Relaxed structures from a DFT study of the etch step (*O)3Si(SH) + HF(g) → (*O)3SiF + H2S(g) (HF replacing SH) on α-cristobalite SiO2(101) with 4.9 single silanols per nm²

They can include metastable forms, forms that only their symmetry keeps from distorting, and reference structures, such as a clean host or a free molecule. Many lattices were held, and may come from another functional. Learned potentials proposed many of the starting structures, and made any amorphous part.

A slab (1 F, 17 H, 63 O, 1 S and 32 Si atoms), relaxed in r2SCAN+rVV10 with the first 40 atoms held:
114
Lattice="12.8567 0 0 -2.0524 12.6918 0 0 0 25" pbc="T T F"
H 7.08 2.814 6
H 3.353 5.987 6
H -0.375 9.16 6
H 8.755 12.333 6
H 1.73 0.184 6.474
H 10.859 3.357 6.474
H 7.132 6.53 6.474
H 3.405 9.703 6.474
O 5.86 1.102 7.332
O 2.133 4.275 7.332
O 11.262 7.448 7.332
O 7.535 10.621 7.332
Si 6.589 2.542 7.355
Si 2.862 5.715 7.355
Si -0.866 8.888 7.355
Si 8.264 12.061 7.355
Si 2.254 0.295 7.843
O 9.267 0.518 7.774
Si 11.383 3.467 7.843
O 5.539 3.691 7.774
Si 7.656 6.64 7.843
O 1.812 6.864 7.774
Si 3.929 9.813 7.843
O 10.941 10.037 7.774
O 0 2.816 7.898
O 9.129 5.989 7.898
O 5.402 9.162 7.898
O 1.675 12.335 7.898
Si 5.232 0.017 8.345
O 2.383 1.84 8.29
Si 1.505 3.19 8.345
O 11.512 5.013 8.29
Si 10.634 6.363 8.345
O 7.785 8.186 8.29
Si 6.907 9.536 8.345
O 4.058 11.358 8.29
O 7.806 2.577 8.414
O 4.078 5.75 8.414
O 0.351 8.923 8.414
O 9.481 12.096 8.414
Si 9.11 1.722 8.849
O 10.409 2.678 8.865
Si 5.379 4.892 8.853
O 6.68 5.85 8.865
Si 1.649 8.064 8.854
O 2.952 9.021 8.867
Si 10.777 11.238 8.851
O -0.772 12.188 8.868
O 5.248 0.627 9.841
O 1.535 3.832 9.823
O 10.672 7.019 9.815
O 6.901 10.176 9.83
O 5.202 4.304 10.348
O 1.448 7.482 10.347
O 10.536 10.67 10.342
O 8.944 1.148 10.351
O 0.139 2.12 11.238
O 9.21 5.346 11.199
Si 4.597 0.403 11.298
Si 0.882 3.562 11.269
Si 9.998 6.76 11.252
O 5.473 8.525 11.288
Si 6.272 9.931 11.293
O 1.743 11.689 11.322
O 3.601 1.626 11.634
O -0.163 4.745 11.612
O 8.978 7.96 11.592
O 5.263 11.146 11.667
Si 9.455 1.386 11.87
Si 5.699 4.525 11.877
Si 1.939 7.665 11.881
Si 11.064 10.829 11.864
O -0.326 10.174 11.995
O 10.911 0.746 12.128
O 7.172 3.909 12.117
O 3.411 7.042 12.087
O 9.578 2.951 12.235
O 5.814 6.093 12.236
O 2.058 9.228 12.279
O -1.631 12.386 12.282
O 5.774 0.42 12.416
Si 12.467 1.09 12.381
O 2.044 3.601 12.392
Si 8.714 4.312 12.351
O 11.158 6.76 12.379
Si 4.943 7.445 12.385
O 7.455 9.955 12.391
Si 1.189 10.583 12.378
Si -0.387 5.886 12.744
O 8.384 0.641 12.831
Si 3.376 2.765 12.774
O 4.656 3.749 12.841
O 0.895 6.868 12.827
Si 8.756 9.068 12.757
O 10.037 10.054 12.843
Si 5.084 12.315 12.772
O -0.166 1.774 13.842
O 8.938 5.01 13.807
O 5.07 8.064 13.877
O 1.373 11.109 13.9
H 0.738 1.753 14.19
O 3.022 2.081 14.2
H 9.843 4.968 14.152
O -0.76 5.186 14.167
H 5.96 8.203 14.228
O 8.411 8.337 14.166
H 1.048 11.974 14.167
H 8.717 7.43 14.287
H -0.343 4.343 14.375
H 4.096 10.532 14.388
H 3.722 1.664 14.733
S 4.951 11.512 14.744
H 5.443 0.042 15.337
F 4.711 0.581 15.649

A slab (1 F, 17 H, 63 O, 1 S and 32 Si atoms), relaxed in r2SCAN+rVV10 with the first 40 atoms held:
114
Lattice="12.8567 0 0 -2.0524 12.6918 0 0 0 25" pbc="T T F"
H 7.08 2.814 6
H 3.353 5.987 6
H -0.375 9.16 6
H 8.755 12.333 6
H 1.73 0.184 6.474
H 10.859 3.357 6.474
H 7.132 6.53 6.474
H 3.405 9.703 6.474
O 5.86 1.102 7.332
O 2.133 4.275 7.332
O 11.262 7.448 7.332
O 7.535 10.621 7.332
Si 6.589 2.542 7.355
Si 2.862 5.715 7.355
Si -0.866 8.888 7.355
Si 8.264 12.061 7.355
Si 2.254 0.295 7.843
O 9.267 0.518 7.774
Si 11.383 3.467 7.843
O 5.539 3.691 7.774
Si 7.656 6.64 7.843
O 1.812 6.864 7.774
Si 3.929 9.813 7.843
O 10.941 10.037 7.774
O 0 2.816 7.898
O 9.129 5.989 7.898
O 5.402 9.162 7.898
O 1.675 12.335 7.898
Si 5.232 0.017 8.345
O 2.383 1.84 8.29
Si 1.505 3.19 8.345
O 11.512 5.013 8.29
Si 10.634 6.363 8.345
O 7.785 8.186 8.29
Si 6.907 9.536 8.345
O 4.058 11.358 8.29
O 7.806 2.577 8.414
O 4.078 5.75 8.414
O 0.351 8.923 8.414
O 9.481 12.096 8.414
Si 9.107 1.722 8.845
Si 5.379 4.892 8.85
O 10.41 2.676 8.866
O 6.68 5.849 8.865
Si 1.651 8.065 8.86
O 2.953 9.022 8.864
Si 10.776 11.238 8.851
O -0.772 12.188 8.868
O 5.258 0.629 9.839
O 1.538 3.816 9.833
O 10.666 7.018 9.815
O 6.905 10.175 9.829
O 8.916 1.145 10.34
O 5.204 4.289 10.34
O 10.527 10.679 10.345
O 1.469 7.498 10.361
O 0.126 2.105 11.235
O 9.203 5.341 11.196
Si 4.602 0.389 11.29
Si 0.879 3.54 11.276
Si 9.992 6.755 11.251
O 5.466 8.537 11.292
Si 6.267 9.942 11.291
O 1.753 11.675 11.304
O 3.582 1.604 11.611
O -0.162 4.722 11.623
O 8.972 7.955 11.596
O 5.269 11.162 11.653
Si 9.435 1.376 11.855
Si 5.704 4.525 11.863
Si 1.934 7.675 11.91
Si 11.058 10.826 11.866
O -0.331 10.176 11.979
O 10.89 0.717 12.074
O 7.171 3.904 12.119
O 3.412 7.065 12.134
O 9.58 2.941 12.219
O 5.812 6.093 12.203
Si 8.718 4.301 12.347
O 2.031 9.234 12.325
O -1.645 12.382 12.304
O 5.76 0.424 12.423
Si 12.432 1.074 12.364
O 2.038 3.548 12.412
O 11.153 6.747 12.376
Si 4.955 7.453 12.391
O 7.45 9.959 12.39
Si 1.177 10.598 12.381
Si 3.398 2.741 12.746
Si -0.395 5.872 12.747
O 8.372 0.644 12.825
O 4.654 3.752 12.829
O 0.886 6.846 12.818
Si 8.748 9.068 12.755
O 10.035 10.045 12.845
Si 5.073 12.322 12.757
O -0.256 1.778 13.827
O 8.944 4.988 13.807
O 5.147 8.035 13.891
O 1.291 11.203 13.883
H 1.194 12.152 14.02
H 9.854 4.96 14.143
O 3.19 1.969 14.175
O -0.782 5.167 14.165
H 6.046 8.214 14.2
O 8.384 8.342 14.163
F 4.922 11.681 14.186
H 0.566 1.604 14.297
H 8.726 7.453 14.313
H -0.385 4.309 14.356
H 3.754 2.231 14.908
H 3.423 8.269 15.266
H 1.928 9.494 15.415
S 2.256 8.298 15.929

A slab (1 F, 17 H, 63 O, 1 S and 32 Si atoms), relaxed in r2SCAN+rVV10 with the first 40 atoms held:
114
Lattice="12.8567 0 0 -2.0524 12.6918 0 0 0 25" pbc="T T F"
H 7.08 2.814 6
H 3.353 5.987 6
H -0.375 9.16 6
H 8.755 12.333 6
H 1.73 0.184 6.474
H 10.859 3.357 6.474
H 7.132 6.53 6.474
H 3.405 9.703 6.474
O 5.86 1.102 7.332
O 2.133 4.275 7.332
O 11.262 7.448 7.332
O 7.535 10.621 7.332
Si 6.589 2.542 7.355
Si 2.862 5.715 7.355
Si -0.866 8.888 7.355
Si 8.264 12.061 7.355
Si 2.254 0.295 7.843
O 9.267 0.518 7.774
Si 11.383 3.467 7.843
O 5.539 3.691 7.774
Si 7.656 6.64 7.843
O 1.812 6.864 7.774
Si 3.929 9.813 7.843
O 10.941 10.037 7.774
O 0 2.816 7.898
O 9.129 5.989 7.898
O 5.402 9.162 7.898
O 1.675 12.335 7.898
Si 5.232 0.017 8.345
O 2.383 1.84 8.29
Si 1.505 3.19 8.345
O 11.512 5.013 8.29
Si 10.634 6.363 8.345
O 7.785 8.186 8.29
Si 6.907 9.536 8.345
O 4.058 11.358 8.29
O 7.806 2.577 8.414
O 4.078 5.75 8.414
O 0.351 8.923 8.414
O 9.481 12.096 8.414
Si 9.11 1.722 8.848
O 10.41 2.679 8.866
Si 5.379 4.892 8.853
O 6.68 5.85 8.864
Si 1.649 8.063 8.852
O 2.951 9.021 8.867
Si 10.778 11.238 8.852
O -0.772 12.19 8.867
O 5.237 0.622 9.845
O 1.534 3.841 9.817
O 10.671 7.021 9.814
O 6.902 10.18 9.828
O 5.205 4.305 10.348
O 1.444 7.467 10.339
O 10.552 10.672 10.347
O 8.944 1.15 10.351
O 0.144 2.131 11.232
O 9.199 5.363 11.203
Si 4.595 0.421 11.31
Si 0.877 3.576 11.261
Si 9.995 6.772 11.251
O 5.457 8.544 11.284
Si 6.267 9.943 11.291
O 1.736 11.713 11.371
O 3.609 1.653 11.645
O -0.176 4.753 11.599
O 8.98 7.978 11.587
O 5.267 11.167 11.663
Si 9.458 1.399 11.868
Si 5.7 4.54 11.875
Si 1.936 7.657 11.871
Si 11.071 10.841 11.872
O -0.323 10.186 12.031
O 10.915 0.762 12.125
O 7.169 3.918 12.126
O 3.41 7.035 12.077
O 9.579 2.966 12.225
O 5.824 6.112 12.216
O 2.059 9.222 12.248
O -1.63 12.401 12.28
O 5.783 0.445 12.419
Si 12.471 1.105 12.378
O 2.04 3.631 12.381
Si 8.712 4.324 12.353
O 11.154 6.77 12.38
Si 4.938 7.454 12.375
O 7.446 9.96 12.392
Si 1.2 10.578 12.405
Si -0.394 5.889 12.738
O 8.391 0.657 12.835
Si 3.369 2.799 12.774
O 4.651 3.782 12.846
O 0.892 6.866 12.823
Si 8.755 9.082 12.755
O 10.03 10.074 12.844
Si 5.09 12.334 12.769
O -0.161 1.797 13.836
O 8.942 5.013 13.813
O 5.061 8.068 13.87
O 1.417 11.03 13.943
H 0.742 1.772 14.185
O 3.002 2.137 14.206
H 9.85 4.974 14.151
O -0.765 5.179 14.157
H 5.95 8.211 14.221
O 8.416 8.347 14.164
H -0.367 4.321 14.343
H 8.728 7.443 14.285
H 1.25 11.921 14.263
H 4.076 10.564 14.386
H 3.69 1.688 14.727
S 4.95 11.526 14.742
H 5.421 0.004 15.306
F 4.622 0.478 15.569

A slab (1 F, 17 H, 63 O, 1 S and 32 Si atoms), relaxed in r2SCAN+rVV10 with the first 40 atoms held:
114
Lattice="12.8567 0 0 -2.0524 12.6918 0 0 0 25" pbc="T T F"
H 7.08 2.814 6
H 3.353 5.987 6
H -0.375 9.16 6
H 8.755 12.333 6
H 1.73 0.184 6.474
H 10.859 3.357 6.474
H 7.132 6.53 6.474
H 3.405 9.703 6.474
O 5.86 1.102 7.332
O 2.133 4.275 7.332
O 11.262 7.448 7.332
O 7.535 10.621 7.332
Si 6.589 2.542 7.355
Si 2.862 5.715 7.355
Si -0.866 8.888 7.355
Si 8.264 12.061 7.355
Si 2.254 0.295 7.843
O 9.267 0.518 7.774
Si 11.383 3.467 7.843
O 5.539 3.691 7.774
Si 7.656 6.64 7.843
O 1.812 6.864 7.774
Si 3.929 9.813 7.843
O 10.941 10.037 7.774
O 0 2.816 7.898
O 9.129 5.989 7.898
O 5.402 9.162 7.898
O 1.675 12.335 7.898
Si 5.232 0.017 8.345
O 2.383 1.84 8.29
Si 1.505 3.19 8.345
O 11.512 5.013 8.29
Si 10.634 6.363 8.345
O 7.785 8.186 8.29
Si 6.907 9.536 8.345
O 4.058 11.358 8.29
O 7.806 2.577 8.414
O 4.078 5.75 8.414
O 0.351 8.923 8.414
O 9.481 12.096 8.414
Si 9.11 1.722 8.85
Si 10.777 11.237 8.85
O 10.41 2.679 8.865
Si 5.378 4.892 8.854
O 6.68 5.849 8.865
Si 1.649 8.064 8.853
O 2.953 9.02 8.867
O -0.772 12.187 8.868
O 5.237 0.629 9.842
O 1.537 3.84 9.816
O 10.678 7.017 9.816
O 6.907 10.171 9.832
O 5.197 4.306 10.349
O 1.442 7.487 10.348
O 10.535 10.659 10.338
O 8.953 1.156 10.356
O 0.156 2.115 11.225
O 9.202 5.344 11.188
Si 9.998 6.753 11.248
Si 4.603 0.4 11.308
Si 0.887 3.561 11.26
O 5.467 8.521 11.283
Si 6.274 9.924 11.293
O 1.78 11.666 11.324
O -0.173 4.733 11.599
O 8.979 7.955 11.585
O 3.596 1.608 11.661
O 5.273 11.143 11.668
Si 9.461 1.397 11.877
Si 5.686 4.519 11.881
Si 1.925 7.657 11.884
Si 11.056 10.826 11.861
O -0.334 10.164 12.002
O 10.921 0.771 12.141
O 7.165 3.911 12.115
O 3.401 7.042 12.087
O 9.573 2.962 12.248
O 5.802 6.089 12.243
Si 8.704 4.32 12.347
O 2.034 9.214 12.309
O -1.642 12.38 12.27
O 5.796 0.429 12.409
Si 12.483 1.096 12.38
O 2.052 3.618 12.375
O 11.152 6.745 12.381
Si 4.934 7.443 12.38
O 7.451 9.936 12.397
Si 1.181 10.586 12.37
Si -0.395 5.864 12.74
O 8.396 0.641 12.834
Si 3.362 2.759 12.789
O 4.651 3.737 12.844
O 0.885 6.851 12.827
Si 8.757 9.054 12.757
O 10.034 10.048 12.844
Si 5.096 12.315 12.771
O -0.117 1.785 13.833
O 8.924 5.038 13.797
O 1.327 11.295 13.824
O 5.059 8.075 13.87
H 0.801 1.768 14.152
O 2.967 2.123 14.22
H 9.825 4.982 14.15
O -0.758 5.152 14.159
H 8.687 7.379 14.24
H 5.951 8.202 14.222
O 8.431 8.308 14.163
H -0.377 4.282 14.329
H 4.239 10.43 14.338
H 0.944 10.884 14.602
H 3.595 1.549 14.695
S 4.952 11.501 14.738
H 5.358 0.033 15.305
F 4.707 0.628 15.668

A slab (1 F, 17 H, 63 O, 1 S and 32 Si atoms), relaxed in r2SCAN+rVV10 with the first 40 atoms held:
114
Lattice="12.8567 0 0 -2.0524 12.6918 0 0 0 25" pbc="T T F"
H 7.08 2.814 6
H 3.353 5.987 6
H -0.375 9.16 6
H 8.755 12.333 6
H 1.73 0.184 6.474
H 10.859 3.357 6.474
H 7.132 6.53 6.474
H 3.405 9.703 6.474
O 5.86 1.102 7.332
O 2.133 4.275 7.332
O 11.262 7.448 7.332
O 7.535 10.621 7.332
Si 6.589 2.542 7.355
Si 2.862 5.715 7.355
Si -0.866 8.888 7.355
Si 8.264 12.061 7.355
Si 2.254 0.295 7.843
O 9.267 0.518 7.774
Si 11.383 3.467 7.843
O 5.539 3.691 7.774
Si 7.656 6.64 7.843
O 1.812 6.864 7.774
Si 3.929 9.813 7.843
O 10.941 10.037 7.774
O 0 2.816 7.898
O 9.129 5.989 7.898
O 5.402 9.162 7.898
O 1.675 12.335 7.898
Si 5.232 0.017 8.345
O 2.383 1.84 8.29
Si 1.505 3.19 8.345
O 11.512 5.013 8.29
Si 10.634 6.363 8.345
O 7.785 8.186 8.29
Si 6.907 9.536 8.345
O 4.058 11.358 8.29
O 7.806 2.577 8.414
O 4.078 5.75 8.414
O 0.351 8.923 8.414
O 9.481 12.096 8.414
Si 9.104 1.72 8.846
Si 5.374 4.891 8.85
O 10.407 2.673 8.869
O 6.681 5.843 8.867
Si 1.654 8.067 8.854
O 2.955 9.024 8.864
Si 10.78 11.238 8.854
O -0.773 12.192 8.866
O 5.278 0.669 9.817
O 1.512 3.831 9.826
O 10.673 6.978 9.835
O 6.93 10.181 9.826
O 8.897 1.13 10.341
O 5.14 4.301 10.333
O 1.49 7.509 10.36
O 10.575 10.668 10.352
O 1.798 11.676 11.217
Si 4.611 0.41 11.257
O 0.087 2.176 11.274
Si 0.873 3.595 11.288
O 9.204 5.37 11.308
Si 10.038 6.758 11.299
O 5.541 8.501 11.275
Si 6.317 9.92 11.29
O 3.583 1.6 11.601
O -0.135 4.805 11.645
O 9.039 7.987 11.612
O 5.306 11.135 11.662
Si 9.423 1.365 11.848
Si 5.669 4.475 11.853
Si 1.987 7.722 11.89
Si 11.095 10.875 11.874
O 7.14 3.821 11.988
O 10.871 0.711 12.078
O 3.459 7.101 12.122
O -0.285 10.255 12.053
O 9.541 2.923 12.238
O 5.824 6.038 12.236
O 2.11 9.288 12.279
O -1.644 12.44 12.254
O 5.787 0.435 12.377
Si 12.41 1.112 12.381
O 2.06 3.603 12.384
Si 8.649 4.273 12.355
O 11.194 6.76 12.425
Si 5.013 7.427 12.38
O 7.49 9.962 12.397
Si 1.246 10.65 12.354
Si 3.359 2.719 12.757
O 4.646 3.701 12.837
Si -0.312 5.936 12.802
O 0.937 6.958 12.84
Si 8.806 9.097 12.768
Si 5.047 12.274 12.777
O 8.349 0.646 12.864
O 10.076 10.092 12.858
O 8.796 4.923 13.837
O 1.389 11.372 13.808
O 12.515 1.757 13.864
O 5.251 8.063 13.862
H 8.175 1.713 14.226
H 0.542 1.9 14.228
O 3.024 1.988 14.168
H 6.163 8.038 14.192
O 8.438 8.378 14.18
H 2.253 11.275 14.244
H 3.269 1.059 14.256
O -0.41 5.288 14.277
H 4.954 10.168 14.297
H 11.846 4.547 14.403
H 8.924 7.579 14.418
H 8.552 4.307 14.543
S 4.703 11.435 14.695
F 8.021 2.376 14.88

A slab (1 F, 17 H, 63 O, 1 S and 32 Si atoms), relaxed in r2SCAN+rVV10 with the first 40 atoms held:
114
Lattice="12.8567 0 0 -2.0524 12.6918 0 0 0 25" pbc="T T F"
H 7.08 2.814 6
H 3.353 5.987 6
H -0.375 9.16 6
H 8.755 12.333 6
H 1.73 0.184 6.474
H 10.859 3.357 6.474
H 7.132 6.53 6.474
H 3.405 9.703 6.474
O 5.86 1.102 7.332
O 2.133 4.275 7.332
O 11.262 7.448 7.332
O 7.535 10.621 7.332
Si 6.589 2.542 7.355
Si 2.862 5.715 7.355
Si -0.866 8.888 7.355
Si 8.264 12.061 7.355
Si 2.254 0.295 7.843
O 9.267 0.518 7.774
Si 11.383 3.467 7.843
O 5.539 3.691 7.774
Si 7.656 6.64 7.843
O 1.812 6.864 7.774
Si 3.929 9.813 7.843
O 10.941 10.037 7.774
O 0 2.816 7.898
O 9.129 5.989 7.898
O 5.402 9.162 7.898
O 1.675 12.335 7.898
Si 5.232 0.017 8.345
O 2.383 1.84 8.29
Si 1.505 3.19 8.345
O 11.512 5.013 8.29
Si 10.634 6.363 8.345
O 7.785 8.186 8.29
Si 6.907 9.536 8.345
O 4.058 11.358 8.29
O 7.806 2.577 8.414
O 4.078 5.75 8.414
O 0.351 8.923 8.414
O 9.481 12.096 8.414
Si 9.11 1.722 8.848
O 10.409 2.679 8.865
Si 5.379 4.892 8.853
O 6.68 5.849 8.864
Si 1.649 8.064 8.853
O 2.952 9.021 8.867
Si 10.777 11.238 8.851
O -0.772 12.189 8.867
O 5.246 0.625 9.842
O 1.535 3.834 9.822
O 10.671 7.019 9.815
O 6.901 10.177 9.829
O 8.943 1.146 10.35
O 5.203 4.303 10.348
O 1.449 7.479 10.345
O 10.538 10.67 10.343
O 0.14 2.123 11.235
O 9.208 5.349 11.201
Si 4.598 0.406 11.302
Si 0.881 3.565 11.267
Si 9.999 6.762 11.253
O 5.474 8.527 11.287
Si 6.272 9.933 11.293
O 1.743 11.694 11.336
O 3.604 1.631 11.639
O -0.165 4.746 11.61
O 8.98 7.963 11.595
O 5.263 11.148 11.668
Si 9.456 1.387 11.867
Si 5.7 4.526 11.876
Si 1.94 7.664 11.879
Si 11.068 10.831 11.864
O -0.324 10.175 11.998
O 10.913 0.747 12.122
O 7.172 3.908 12.117
O 3.413 7.042 12.085
O 9.58 2.952 12.23
O 5.818 6.094 12.232
O 2.059 9.226 12.274
O -1.628 12.389 12.278
O 5.778 0.426 12.418
Si 12.468 1.092 12.377
O 2.043 3.606 12.39
Si 8.715 4.312 12.351
O 11.159 6.76 12.38
Si 4.945 7.445 12.382
O 7.455 9.958 12.39
Si 1.191 10.581 12.386
Si -0.387 5.886 12.744
O 8.387 0.644 12.83
Si 3.375 2.772 12.775
O 4.656 3.755 12.843
O 0.896 6.867 12.826
Si 8.758 9.073 12.757
O 10.038 10.059 12.844
Si 5.087 12.318 12.772
O -0.168 1.777 13.839
O 8.939 5.004 13.81
O 5.076 8.064 13.876
O 1.375 11.088 13.913
H 0.733 1.751 14.192
O 3.015 2.096 14.203
H 9.844 4.961 14.154
O -0.757 5.185 14.167
H 5.967 8.195 14.226
O 8.409 8.346 14.167
H 1.103 11.966 14.194
H 8.727 7.445 14.299
H -0.334 4.344 14.374
H 4.164 10.488 14.381
H 3.708 1.655 14.726
S 4.956 11.516 14.746
H 3.349 12.679 15.314
F 4.656 0.514 15.618

A slab (1 F, 15 H, 63 O and 32 Si atoms), relaxed in r2SCAN+rVV10 with the first 40 atoms held:
111
Lattice="12.8567 0 0 -2.0524 12.6918 0 0 0 25" pbc="T T F"
H 7.08 2.814 6
H 3.353 5.987 6
H -0.375 9.16 6
H 8.755 12.333 6
H 1.73 0.184 6.474
H 10.859 3.357 6.474
H 7.132 6.53 6.474
H 3.405 9.703 6.474
O 5.86 1.102 7.332
O 2.133 4.275 7.332
O 11.262 7.448 7.332
O 7.535 10.621 7.332
Si 6.589 2.542 7.355
Si 2.862 5.715 7.355
Si -0.866 8.888 7.355
Si 8.264 12.061 7.355
Si 2.254 0.295 7.843
O 9.267 0.518 7.774
Si 11.383 3.467 7.843
O 5.539 3.691 7.774
Si 7.656 6.64 7.843
O 1.812 6.864 7.774
Si 3.929 9.813 7.843
O 10.941 10.037 7.774
O 0 2.816 7.898
O 9.129 5.989 7.898
O 5.402 9.162 7.898
O 1.675 12.335 7.898
Si 5.232 0.017 8.345
O 2.383 1.84 8.29
Si 1.505 3.19 8.345
O 11.512 5.013 8.29
Si 10.634 6.363 8.345
O 7.785 8.186 8.29
Si 6.907 9.536 8.345
O 4.058 11.358 8.29
O 7.806 2.577 8.414
O 4.078 5.75 8.414
O 0.351 8.923 8.414
O 9.481 12.096 8.414
Si 9.107 1.721 8.845
Si 5.38 4.892 8.85
O 10.41 2.676 8.865
O 6.68 5.85 8.866
Si 1.65 8.065 8.858
O 2.954 9.021 8.866
Si 10.776 11.238 8.851
O -0.772 12.188 8.868
O 5.261 0.63 9.839
O 1.546 3.818 9.832
O 10.674 7.019 9.815
O 6.905 10.172 9.83
O 8.918 1.146 10.341
O 5.204 4.291 10.341
O 10.525 10.678 10.344
O 1.456 7.5 10.36
O 0.131 2.108 11.232
O 9.214 5.343 11.199
Si 4.611 0.384 11.292
Si 0.89 3.54 11.274
Si 10.003 6.757 11.253
O 5.474 8.535 11.302
Si 6.275 9.939 11.297
O 1.77 11.666 11.303
O 3.587 1.596 11.616
O -0.146 4.728 11.62
O 8.984 7.954 11.601
O 5.28 11.161 11.662
Si 9.44 1.377 11.855
Si 5.707 4.528 11.862
Si 1.938 7.677 11.901
Si 11.067 10.826 11.862
O -0.323 10.176 11.964
O 10.895 0.719 12.073
O 7.176 3.907 12.116
O 3.413 7.058 12.104
O 9.586 2.943 12.219
O 5.813 6.094 12.211
Si 8.722 4.302 12.346
O 2.03 9.23 12.333
O -1.637 12.384 12.295
O 5.771 0.426 12.423
Si 12.439 1.074 12.359
O 2.046 3.546 12.411
O 11.167 6.748 12.375
Si 4.95 7.452 12.398
O 7.463 9.959 12.391
Si 1.182 10.599 12.385
Si 3.405 2.737 12.747
Si -0.381 5.873 12.746
O 8.381 0.647 12.828
O 4.661 3.747 12.829
O 0.9 6.852 12.834
Si 8.76 9.069 12.759
O 10.047 10.048 12.845
Si 5.083 12.323 12.762
O -0.244 1.777 13.823
O 8.947 4.988 13.808
O 5.101 8.029 13.898
O 1.275 11.211 13.879
H 1.174 12.159 14.013
H 9.856 4.959 14.143
O 3.189 1.977 14.181
O -0.76 5.16 14.164
H 5.989 8.224 14.225
O 8.411 8.346 14.172
F 4.934 11.693 14.195
H 0.586 1.607 14.282
H -0.397 4.281 14.322
H 8.727 7.444 14.304
H 3.774 2.218 14.904
